Relaxed surfaces of MnGaV6 (R-3m)

Miller indices refer to the conventional cell with roughly a = 4.2 Å, c = 20.5 Å. A slab's termination, or an adsorbate's site, needn't be the most stable one. Unless it was free, the lattice is the bulk crystal's, which may come from another functional.

A (11-20) slab with H added as an adsorbate (Ga10HMn10V60, net moment 1.2 μB), relaxed in r2SCAN with the first 48 atoms held:
81
Lattice="7.2497 0 0 -2.4166 13.7191 0 0 0 22.9313" pbc="T T F"
V 3.66 2.464 5.913
V 6.007 4.395 5.913
V -1.173 9.324 5.913
V 1.173 11.255 5.913
Ga 1.208 3.43 5.989
Ga 3.625 10.289 5.989
Mn 3.625 0 6.096
V 1.229 0.788 6.114
V 6.076 1.723 6.07
V 3.59 5.137 6.07
V 1.188 6.071 6.114
Mn -1.208 6.86 6.096
V 3.645 7.648 6.114
V 1.243 8.582 6.07
V -1.243 11.996 6.07
V 3.605 12.931 6.114
Mn 0 0 8.129
V 2.444 1.783 8.089
V 0 2.425 8.096
Ga 4.833 3.43 8.093
V 2.416 4.434 8.096
V -0.027 5.077 8.089
Mn 2.417 6.86 8.129
V 4.86 8.642 8.089
V 2.417 9.285 8.096
Ga 0 10.289 8.093
V 4.833 11.294 8.096
V 2.389 11.936 8.089
V 4.875 0.817 8.176
V 4.791 6.042 8.176
V 0.042 7.677 8.176
V -0.042 12.902 8.176
Mn 3.625 0 10.216
V 1.229 0.799 10.216
V 6.065 1.772 10.216
V 3.631 2.455 10.216
Ga 1.208 3.43 10.216
V 6.035 4.405 10.216
V 3.601 5.087 10.216
V 1.188 6.06 10.216
Mn -1.208 6.86 10.216
V 3.645 7.659 10.216
V 1.232 8.632 10.216
V -1.202 9.314 10.216
Ga 3.625 10.289 10.216
V 1.202 11.265 10.216
V -1.232 11.947 10.216
V 3.605 12.92 10.216
Mn 0.003 0.003 12.327
V 4.863 0.818 12.262
V 2.448 1.79 12.342
V -0.003 2.434 12.334
Ga 4.833 3.426 12.334
V 2.418 4.431 12.336
V -0.025 5.079 12.341
V 4.795 6.04 12.256
Mn 2.418 6.861 12.306
V 0.043 7.68 12.254
V 4.862 8.64 12.343
V 2.418 9.29 12.33
Ga 0.001 10.298 12.345
V 4.832 11.286 12.327
V 2.384 11.932 12.346
V -0.025 12.905 12.256
Mn 3.634 0.007 14.333
V 1.19 6.072 14.322
Mn -1.203 6.861 14.34
V 3.642 7.646 14.315
V 1.267 0.781 14.399
V 6.022 1.757 14.363
Ga 1.203 3.42 14.447
V 3.593 5.13 14.362
V 1.25 8.596 14.362
Ga 3.631 10.29 14.441
V -1.217 11.981 14.365
V 3.609 12.942 14.389
V 3.645 2.483 14.511
V 6.012 4.379 14.502
V -1.168 9.33 14.511
V 1.203 11.262 14.515
H -2.102 13.264 15.453

A (11-20) slab with H added as an adsorbate (Ga10HMn10V60, net moment 0.8 μB), relaxed in r2SCAN with the first 48 atoms held:
81
Lattice="7.2497 0 0 -2.4166 13.7191 0 0 0 22.9313" pbc="T T F"
V 3.66 2.464 5.913
V 6.007 4.395 5.913
V -1.173 9.324 5.913
V 1.173 11.255 5.913
Ga 1.208 3.43 5.989
Ga 3.625 10.289 5.989
Mn 3.625 0 6.096
V 1.229 0.788 6.114
V 6.076 1.723 6.07
V 3.59 5.137 6.07
V 1.188 6.071 6.114
Mn -1.208 6.86 6.096
V 3.645 7.648 6.114
V 1.243 8.582 6.07
V -1.243 11.996 6.07
V 3.605 12.931 6.114
Mn 0 0 8.129
V 2.444 1.783 8.089
V 0 2.425 8.096
Ga 4.833 3.43 8.093
V 2.416 4.434 8.096
V -0.027 5.077 8.089
Mn 2.417 6.86 8.129
V 4.86 8.642 8.089
V 2.417 9.285 8.096
Ga 0 10.289 8.093
V 4.833 11.294 8.096
V 2.389 11.936 8.089
V 4.875 0.817 8.176
V 4.791 6.042 8.176
V 0.042 7.677 8.176
V -0.042 12.902 8.176
Mn 3.625 0 10.216
V 1.229 0.799 10.216
V 6.065 1.772 10.216
V 3.631 2.455 10.216
Ga 1.208 3.43 10.216
V 6.035 4.405 10.216
V 3.601 5.087 10.216
V 1.188 6.06 10.216
Mn -1.208 6.86 10.216
V 3.645 7.659 10.216
V 1.232 8.632 10.216
V -1.202 9.314 10.216
Ga 3.625 10.289 10.216
V 1.202 11.265 10.216
V -1.232 11.947 10.216
V 3.605 12.92 10.216
Mn 0.003 0.001 12.307
V 4.885 0.813 12.254
V 2.44 1.782 12.346
V -0.002 2.426 12.337
Ga 4.831 3.43 12.337
V 2.416 4.437 12.334
V -0.027 5.079 12.344
V 4.79 6.044 12.252
Mn 2.415 6.857 12.304
V 0.036 7.674 12.266
V 4.857 8.636 12.34
V 2.42 9.291 12.328
Ga 0.003 10.294 12.347
V 4.831 11.281 12.32
V 2.402 11.938 12.338
V -0.032 12.914 12.269
V 1.189 0.809 14.252
V 1.185 6.068 14.319
Mn 6.03 6.859 14.342
V 3.66 7.64 14.334
V 3.62 12.937 14.338
Mn 1.23 13.709 14.349
V 6.081 1.731 14.362
V 3.587 5.138 14.368
V 1.282 8.532 14.374
Ga 3.628 10.288 14.445
V -1.235 12.01 14.377
V 3.66 2.463 14.512
Ga 1.208 3.434 14.451
V 6.007 4.393 14.512
V -1.165 9.31 14.54
V 1.187 11.241 14.553
H -0.325 10.732 15.519

A (11-20) slab with H added as an adsorbate (Ga10HMn10V60), relaxed in r2SCAN with the first 48 atoms held:
81
Lattice="7.2497 0 0 -2.4166 13.7191 0 0 0 22.9313" pbc="T T F"
V 3.66 2.464 5.913
V 6.007 4.395 5.913
V -1.173 9.324 5.913
V 1.173 11.255 5.913
Ga 1.208 3.43 5.989
Ga 3.625 10.289 5.989
Mn 3.625 0 6.096
V 1.229 0.788 6.114
V 6.076 1.723 6.07
V 3.59 5.137 6.07
V 1.188 6.071 6.114
Mn -1.208 6.86 6.096
V 3.645 7.648 6.114
V 1.243 8.582 6.07
V -1.243 11.996 6.07
V 3.605 12.931 6.114
Mn 0 0 8.129
V 2.444 1.783 8.089
V 0 2.425 8.096
Ga 4.833 3.43 8.093
V 2.416 4.434 8.096
V -0.027 5.077 8.089
Mn 2.417 6.86 8.129
V 4.86 8.642 8.089
V 2.417 9.285 8.096
Ga 0 10.289 8.093
V 4.833 11.294 8.096
V 2.389 11.936 8.089
V 4.875 0.817 8.176
V 4.791 6.042 8.176
V 0.042 7.677 8.176
V -0.042 12.902 8.176
Mn 3.625 0 10.216
V 1.229 0.799 10.216
V 6.065 1.772 10.216
V 3.631 2.455 10.216
Ga 1.208 3.43 10.216
V 6.035 4.405 10.216
V 3.601 5.087 10.216
V 1.188 6.06 10.216
Mn -1.208 6.86 10.216
V 3.645 7.659 10.216
V 1.232 8.632 10.216
V -1.202 9.314 10.216
Ga 3.625 10.289 10.216
V 1.202 11.265 10.216
V -1.232 11.947 10.216
V 3.605 12.92 10.216
Mn 7.231 0.002 12.312
V 4.856 0.812 12.268
V 2.422 1.772 12.327
V -0.004 2.445 12.327
Ga 4.833 3.43 12.348
V 2.421 4.415 12.327
V -0.005 5.087 12.327
V 4.81 6.048 12.269
Mn 2.435 6.858 12.311
V 0.055 7.675 12.252
V 4.862 8.641 12.346
V 2.418 9.282 12.337
Ga 0 10.289 12.335
V 4.832 11.297 12.337
V 2.388 11.937 12.346
V -0.055 12.903 12.252
V 1.192 0.777 14.33
V 1.226 6.082 14.332
Mn -1.166 6.863 14.339
V 3.65 7.653 14.282
V 3.601 12.925 14.282
Mn 1.168 13.715 14.339
V 6.061 1.73 14.391
Ga 1.209 3.429 14.449
V 3.606 5.13 14.391
V 1.253 8.588 14.366
V -1.253 11.99 14.366
V 3.609 2.414 14.516
V 6.057 4.447 14.518
V -1.171 9.328 14.51
Ga 3.626 10.289 14.453
V 1.171 11.251 14.51
H 4.836 3.426 15.478

A (11-20) slab with S added as an adsorbate (Ga10Mn10SV60, net moment 0.6 μB), relaxed in r2SCAN with the first 48 atoms held:
81
Lattice="7.2497 0 0 -2.4166 13.7191 0 0 0 22.9313" pbc="T T F"
V 3.66 2.464 5.913
V 6.007 4.395 5.913
V -1.173 9.324 5.913
V 1.173 11.255 5.913
Ga 1.208 3.43 5.989
Ga 3.625 10.289 5.989
Mn 3.625 0 6.096
V 1.229 0.788 6.114
V 6.076 1.723 6.07
V 3.59 5.137 6.07
V 1.188 6.071 6.114
Mn -1.208 6.86 6.096
V 3.645 7.648 6.114
V 1.243 8.582 6.07
V -1.243 11.996 6.07
V 3.605 12.931 6.114
Mn 0 0 8.129
V 2.444 1.783 8.089
V 0 2.425 8.096
Ga 4.833 3.43 8.093
V 2.416 4.434 8.096
V -0.027 5.077 8.089
Mn 2.417 6.86 8.129
V 4.86 8.642 8.089
V 2.417 9.285 8.096
Ga 0 10.289 8.093
V 4.833 11.294 8.096
V 2.389 11.936 8.089
V 4.875 0.817 8.176
V 4.791 6.042 8.176
V 0.042 7.677 8.176
V -0.042 12.902 8.176
Mn 3.625 0 10.216
V 1.229 0.799 10.216
V 6.065 1.772 10.216
V 3.631 2.455 10.216
Ga 1.208 3.43 10.216
V 6.035 4.405 10.216
V 3.601 5.087 10.216
V 1.188 6.06 10.216
Mn -1.208 6.86 10.216
V 3.645 7.659 10.216
V 1.232 8.632 10.216
V -1.202 9.314 10.216
Ga 3.625 10.289 10.216
V 1.202 11.265 10.216
V -1.232 11.947 10.216
V 3.605 12.92 10.216
Mn 0 0 12.323
V 4.877 0.812 12.269
V 2.466 1.807 12.324
Ga 4.847 3.423 12.337
V 2.429 4.437 12.321
V -0.023 5.082 12.338
V 4.795 6.04 12.252
Mn 2.417 6.86 12.3
V 0.038 7.679 12.252
V 4.857 8.637 12.338
V 2.404 9.282 12.321
Ga -0.014 10.296 12.337
V 2.368 11.912 12.324
V -0.044 12.906 12.269
V 0.014 2.436 12.355
V 4.819 11.283 12.355
Mn 3.625 0 14.288
V 1.193 6.077 14.31
Mn -1.208 6.86 14.337
V 3.641 7.642 14.31
V 1.328 0.841 14.388
Ga 1.238 3.451 14.432
V 3.593 5.128 14.36
V 1.24 8.591 14.36
Ga 3.595 10.268 14.432
V 3.505 12.877 14.388
V 6.091 1.694 14.451
V 3.674 2.48 14.501
V 6.02 4.387 14.497
V -1.186 9.332 14.497
V 1.16 11.237 14.501
V -1.258 12.024 14.451
S 0 -0.001 16.044

A (11-20) slab with S added as an adsorbate (Ga10Mn10SV60, net moment 1.2 μB), relaxed in r2SCAN with the first 48 atoms held:
81
Lattice="7.2497 0 0 -2.4166 13.7191 0 0 0 22.9313" pbc="T T F"
V 3.66 2.464 5.913
V 6.007 4.395 5.913
V -1.173 9.324 5.913
V 1.173 11.255 5.913
Ga 1.208 3.43 5.989
Ga 3.625 10.289 5.989
Mn 3.625 0 6.096
V 1.229 0.788 6.114
V 6.076 1.723 6.07
V 3.59 5.137 6.07
V 1.188 6.071 6.114
Mn -1.208 6.86 6.096
V 3.645 7.648 6.114
V 1.243 8.582 6.07
V -1.243 11.996 6.07
V 3.605 12.931 6.114
Mn 0 0 8.129
V 2.444 1.783 8.089
V 0 2.425 8.096
Ga 4.833 3.43 8.093
V 2.416 4.434 8.096
V -0.027 5.077 8.089
Mn 2.417 6.86 8.129
V 4.86 8.642 8.089
V 2.417 9.285 8.096
Ga 0 10.289 8.093
V 4.833 11.294 8.096
V 2.389 11.936 8.089
V 4.875 0.817 8.176
V 4.791 6.042 8.176
V 0.042 7.677 8.176
V -0.042 12.902 8.176
Mn 3.625 0 10.216
V 1.229 0.799 10.216
V 6.065 1.772 10.216
V 3.631 2.455 10.216
Ga 1.208 3.43 10.216
V 6.035 4.405 10.216
V 3.601 5.087 10.216
V 1.188 6.06 10.216
Mn -1.208 6.86 10.216
V 3.645 7.659 10.216
V 1.232 8.632 10.216
V -1.202 9.314 10.216
Ga 3.625 10.289 10.216
V 1.202 11.265 10.216
V -1.232 11.947 10.216
V 3.605 12.92 10.216
V 4.791 6.024 12.241
V 4.876 0.81 12.255
V 2.442 1.784 12.344
V 0.001 2.435 12.336
Ga 4.827 3.417 12.329
V 2.419 4.443 12.338
Mn 2.412 6.867 12.319
V 0.021 7.66 12.251
V 2.432 9.296 12.298
V 4.835 11.282 12.335
V 2.394 11.94 12.34
V -0.04 12.895 12.254
Mn -2.417 13.716 12.305
V -0.03 5.082 12.35
V 4.869 8.639 12.362
Ga 0.004 10.274 12.362
Mn 3.618 0.001 14.335
V 1.221 0.789 14.315
V 3.588 5.126 14.338
Mn 6 6.825 14.321
V 3.652 7.636 14.31
V 3.611 12.929 14.315
V 6.08 1.714 14.366
Ga 1.208 3.454 14.438
V 1.163 6.088 14.426
V 1.286 8.623 14.414
Ga 3.626 10.268 14.446
V -1.233 11.978 14.357
V 3.655 2.464 14.518
V 5.993 4.381 14.486
V 1.186 11.27 14.514
V -1.157 9.326 14.591
S -0.008 7.635 16.026

A (11-20) slab with S added as an adsorbate (Ga10Mn10SV60), relaxed in r2SCAN with the first 48 atoms held:
81
Lattice="7.2497 0 0 -2.4166 13.7191 0 0 0 22.9313" pbc="T T F"
V 3.66 2.464 5.913
V 6.007 4.395 5.913
V -1.173 9.324 5.913
V 1.173 11.255 5.913
Ga 1.208 3.43 5.989
Ga 3.625 10.289 5.989
Mn 3.625 0 6.096
V 1.229 0.788 6.114
V 6.076 1.723 6.07
V 3.59 5.137 6.07
V 1.188 6.071 6.114
Mn -1.208 6.86 6.096
V 3.645 7.648 6.114
V 1.243 8.582 6.07
V -1.243 11.996 6.07
V 3.605 12.931 6.114
Mn 0 0 8.129
V 2.444 1.783 8.089
V 0 2.425 8.096
Ga 4.833 3.43 8.093
V 2.416 4.434 8.096
V -0.027 5.077 8.089
Mn 2.417 6.86 8.129
V 4.86 8.642 8.089
V 2.417 9.285 8.096
Ga 0 10.289 8.093
V 4.833 11.294 8.096
V 2.389 11.936 8.089
V 4.875 0.817 8.176
V 4.791 6.042 8.176
V 0.042 7.677 8.176
V -0.042 12.902 8.176
Mn 3.625 0 10.216
V 1.229 0.799 10.216
V 6.065 1.772 10.216
V 3.631 2.455 10.216
Ga 1.208 3.43 10.216
V 6.035 4.405 10.216
V 3.601 5.087 10.216
V 1.188 6.06 10.216
Mn -1.208 6.86 10.216
V 3.645 7.659 10.216
V 1.232 8.632 10.216
V -1.202 9.314 10.216
Ga 3.625 10.289 10.216
V 1.202 11.265 10.216
V -1.232 11.947 10.216
V 3.605 12.92 10.216
V 0.063 7.677 12.247
V -0.063 12.902 12.246
Mn 7.219 0.004 12.313
V 4.85 0.807 12.271
V 2.398 1.767 12.298
V -0.017 2.45 12.339
V 2.434 4.41 12.339
V 0.019 5.092 12.297
V 4.817 6.053 12.271
Mn 2.447 6.856 12.313
V 4.861 8.646 12.341
V 2.422 9.281 12.336
Ga 0 10.289 12.333
V 4.828 11.297 12.336
V 2.389 11.933 12.341
Ga 4.833 3.43 12.359
V 1.165 0.761 14.306
V 1.253 6.098 14.307
Mn -1.158 6.876 14.304
V 3.647 7.669 14.255
V 3.603 12.91 14.257
Mn 1.158 13.702 14.305
V 6.013 1.739 14.447
Ga 1.208 3.429 14.401
V 3.654 5.119 14.447
V 1.26 8.596 14.355
V -1.259 11.981 14.355
V 3.535 2.341 14.488
V 6.131 4.518 14.489
V -1.171 9.319 14.503
Ga 3.625 10.289 14.462
V 1.171 11.258 14.504
S 4.833 3.428 16.046
